Relaxed crystal structures

CsCeSiSe4 (P212121), relaxed in r2SCAN+rVV10:
{"group": "P2_12_12_1", "cell": {"a": 6.703, "b": 7.066, "c": 18.278}, "sites": [["Cs", "4a", -0.0024, 0.0081, 0.0329], ["Ce", "4a", 0.2084, 0.5198, 0.7256], ["Si", "4a", 0.214, 0.0169, 0.3383], ["Se", "4a", 0.0519, 0.5135, 0.087], ["Se", "4a", 0.067, 0.7438, 0.8604], ["Se", "4a", 0.1037, 0.2525, 0.8533], ["Se", "4a", 0.1228, 0.0594, 0.2196]]}

Cs2CeF6 (Cmcm), relaxed in r2SCAN+rVV10:
{"group": "Cmcm", "cell": {"a": 7.115, "b": 12.488, "c": 7.648}, "sites": [["Cs", "8f", 0, 0.3425, 0.0003], ["Ce", "4c", 0, 0.0452, 0.25], ["F", "8f", 0, -0.098, 0.041], ["F", "8g", 0.186, 0.1889, 0.25], ["F", "8g", 0.2882, -0.0138, 0.25]]}

Cs2CeF6 (C2/c), relaxed in r2SCAN+rVV10:
{"group": "C2/c", "cell": {"a": 7.164, "b": 12.396, "c": 7.663, "beta": 88.3}, "sites": [["Cs", "8f", -0.0239, 0.3419, 0.0011], ["Ce", "4e", 0, 0.0417, 0.25], ["F", "8f", 0.0401, -0.0968, 0.0401], ["F", "8f", 0.1847, 0.1847, 0.2212], ["F", "8f", 0.2848, -0.0183, 0.2776]]}

Cs2CeO3 (Cmc21), relaxed in r2SCAN+rVV10:
{"group": "Cmc2_1", "cell": {"a": 11.451, "b": 7.613, "c": 6.455}, "sites": [["Cs", "8b", 0.3345, 0.1439, 0.25], ["Ce", "4a", 0, 0.0938, 0.2756], ["O", "8b", 0.1216, 0.0139, 0.0172], ["O", "4a", 0, 0.3565, 0.3292]]}

CsCe(CO3)2 (C2/c), relaxed in r2SCAN+rVV10:
{"group": "C2/c", "cell": {"a": 9.219, "b": 9.633, "c": 7.335, "beta": 111.12}, "sites": [["Cs", "4e", 0, 0.6067, 0.25], ["Ce", "4e", 0, 0.1063, 0.25], ["C", "8f", 0.2227, -0.1189, 0.2496], ["O", "8f", 0.0882, -0.1185, 0.1069], ["O", "8f", 0.2476, -0.0221, 0.3772], ["O", "8f", 0.3239, -0.212, 0.2626]]}

CsCe(BO3)(CO3) (Cc), relaxed in r2SCAN+rVV10:
{"group": "Cc", "cell": {"a": 9.058, "b": 9.362, "c": 7.243, "beta": 110.58}, "sites": [["Cs", "4a", 0, 0.5968, 0.25], ["Ce", "4a", 0.0096, 0.1033, 0.2765], ["B", "4a", 0.2242, -0.1253, 0.2502], ["O", "4a", 0.0779, -0.128, 0.0993], ["O", "4a", 0.2406, -0.016, 0.3822], ["O", "4a", 0.3402, -0.2232, 0.2686], ["C", "4a", -0.2138, 0.1229, -0.2333], ["O", "4a", -0.0797, 0.1222, -0.0876], ["O", "4a", -0.2335, 0.0272, -0.3662], ["O", "4a", -0.3208, 0.2138, -0.2457]]}

CsCe(CN2)2 (C2/c), relaxed in r2SCAN:
{"group": "C2/c", "cell": {"a": 10.264, "b": 9.25, "c": 7.035, "beta": 108.45}, "sites": [["Cs", "4e", 0, 0.617, 0.25], ["Ce", "4e", 0, 0.1041, 0.25], ["C", "8f", 0.2391, -0.1411, 0.2008], ["N", "8f", 0.1272, -0.0821, 0.117], ["N", "8f", 0.3485, -0.1991, 0.284]]}

CsCe(BO3)(CO3) (Cc), relaxed in r2SCAN+rVV10:
{"group": "Cc", "cell": {"a": 8.801, "b": 9.461, "c": 8.334, "beta": 119.14}, "sites": [["Cs", "4a", 0, 0.5734, 0.25], ["Ce", "4a", 0.0118, 0.0533, 0.2857], ["B", "4a", 0.227, -0.1683, 0.2424], ["O", "4a", 0.147, -0.0865, 0.088], ["O", "4a", 0.1963, -0.1293, 0.3829], ["O", "4a", 0.3318, -0.2806, 0.2594], ["C", "4a", -0.2168, 0.163, -0.2026], ["O", "4a", -0.1265, 0.0897, -0.0561], ["O", "4a", -0.2265, 0.1145, -0.3516], ["O", "4a", -0.291, 0.2781, -0.2011]]}

CsCe(BO3)(CO3) (Cc), relaxed in r2SCAN+rVV10:
{"group": "Cc", "cell": {"a": 8.881, "b": 9.356, "c": 8.315, "beta": 123.59}, "sites": [["Cs", "4a", 0, 0.6252, 0.25], ["Ce", "4a", 0.0436, 0.1263, 0.2799], ["B", "4a", 0.292, -0.1579, 0.2521], ["O", "4a", 0.2832, -0.1659, 0.0819], ["O", "4a", 0.2063, -0.0545, 0.2897], ["O", "4a", 0.4006, -0.2579, 0.3895], ["C", "4a", -0.1979, 0.0919, -0.2346], ["O", "4a", -0.0482, 0.0799, -0.0693], ["O", "4a", -0.2286, 0.0046, -0.3692], ["O", "4a", -0.3149, 0.1883, -0.2719]]}

CsCe(BO3)(CO3) (P-1), relaxed in r2SCAN+rVV10:
{"group": "P-1", "cell": {"a": 6.408, "b": 6.605, "c": 7.268, "alpha": 103.95, "beta": 104.43, "gamma": 91.91}, "sites": [["Cs", "2i", 0.4098, 0.6098, 0.2657], ["Ce", "2i", -0.0952, 0.1062, 0.2414], ["B", "2i", 0.3507, 0.093, 0.2333], ["O", "2i", 0.2075, -0.0576, 0.0845], ["O", "2i", 0.2537, 0.2254, 0.3559], ["O", "2i", 0.57, 0.1065, 0.2637], ["C", "2i", -0.0995, -0.3381, 0.2495], ["O", "2i", 0.0255, -0.1963, 0.3963], ["O", "2i", -0.2072, -0.2716, 0.106], ["O", "2i", -0.1136, -0.5302, 0.2498]]}

CsCe(BO3)(CN2) (P-1), relaxed in r2SCAN+rVV10:
{"group": "P-1", "cell": {"a": 6.357, "b": 6.928, "c": 6.952, "alpha": 99.55, "beta": 104.4, "gamma": 93.85}, "sites": [["Cs", "2i", 0.4151, 0.6428, 0.2549], ["Ce", "2i", -0.0698, 0.1209, 0.2529], ["B", "2i", 0.3716, 0.1138, 0.2296], ["O", "2i", 0.2158, -0.0177, 0.0798], ["O", "2i", 0.2826, 0.2541, 0.3381], ["O", "2i", 0.589, 0.0957, 0.2719], ["C", "2i", -0.076, -0.3707, 0.2908], ["N", "2i", -0.0272, -0.1931, 0.3657], ["N", "2i", -0.1256, -0.5441, 0.2174]]}

CsCe(BN2)(CN2) (P-1), relaxed in r2SCAN:
{"group": "P-1", "cell": {"a": 6.609, "b": 6.919, "c": 6.769, "alpha": 102.02, "beta": 102.87, "gamma": 85.59}, "sites": [["Cs", "2i", 0.4114, 0.6337, 0.2557], ["Ce", "2i", -0.0994, 0.1056, 0.2402], ["B", "2i", 0.3927, 0.1099, 0.1906], ["N", "2i", 0.2028, 0.0384, 0.1055], ["N", "2i", 0.5789, 0.1798, 0.2779], ["C", "2i", -0.0734, -0.3784, 0.3006], ["N", "2i", -0.0587, -0.2005, 0.3834], ["N", "2i", -0.0868, -0.5514, 0.2199]]}

CsCe(BO3)(CO3) (P2/c), relaxed in r2SCAN+rVV10:
{"group": "P2/n", "cell": {"a": 9.069, "b": 9.392, "c": 7.218, "beta": 110.58}, "sites": [["Cs", "2e", 0.25, 0.8508, 0.25], ["Cs", "2f", 0.75, 0.343, 0.25], ["Ce", "2e", 0.25, 0.3377, 0.25], ["Ce", "2f", 0.75, 0.8634, 0.25], ["B", "4g", 0.4684, 0.1275, 0.2407], ["O", "4g", 0.3235, 0.1314, 0.0869], ["O", "4g", 0.485, 0.2325, 0.3787], ["O", "4g", 0.5819, 0.0297, 0.2544], ["C", "4g", 0.9697, 0.6225, 0.242], ["O", "4g", 0.834, 0.6173, 0.0991], ["O", "4g", 0.9894, 0.7235, 0.3685], ["O", "4g", 0.0778, 0.5318, 0.2599]]}

CsCe(BO3)F2 (P-1), relaxed in r2SCAN+rVV10:
{"group": "P-1", "cell": {"a": 6.144, "b": 7.347, "c": 6.651, "alpha": 99.85, "beta": 103.57, "gamma": 91.35}, "sites": [["Cs", "2i", 0.395, 0.6303, 0.2545], ["Ce", "2i", -0.0723, 0.1222, 0.2603], ["B", "2i", 0.373, 0.1, 0.2379], ["O", "2i", 0.2186, -0.0247, 0.089], ["O", "2i", 0.2794, 0.249, 0.3318], ["O", "2i", 0.593, 0.0672, 0.2973], ["F", "2i", -0.0124, -0.1616, 0.372], ["F", "2i", -0.1807, 0.3919, 0.2117]]}

CsCeCdSe3 (Cmcm), relaxed in r2SCAN+rVV10:
{"group": "Cmcm", "cell": {"a": 4.396, "b": 15.705, "c": 11.423}, "sites": [["Cs", "4c", 0, 0.7427, 0.25], ["Ce", "4a", 0, 0, 0], ["Cd", "4c", 0, 0.4596, 0.25], ["Se", "8f", 0, 0.3761, 0.0528], ["Se", "4c", 0, 0.0604, 0.25]]}
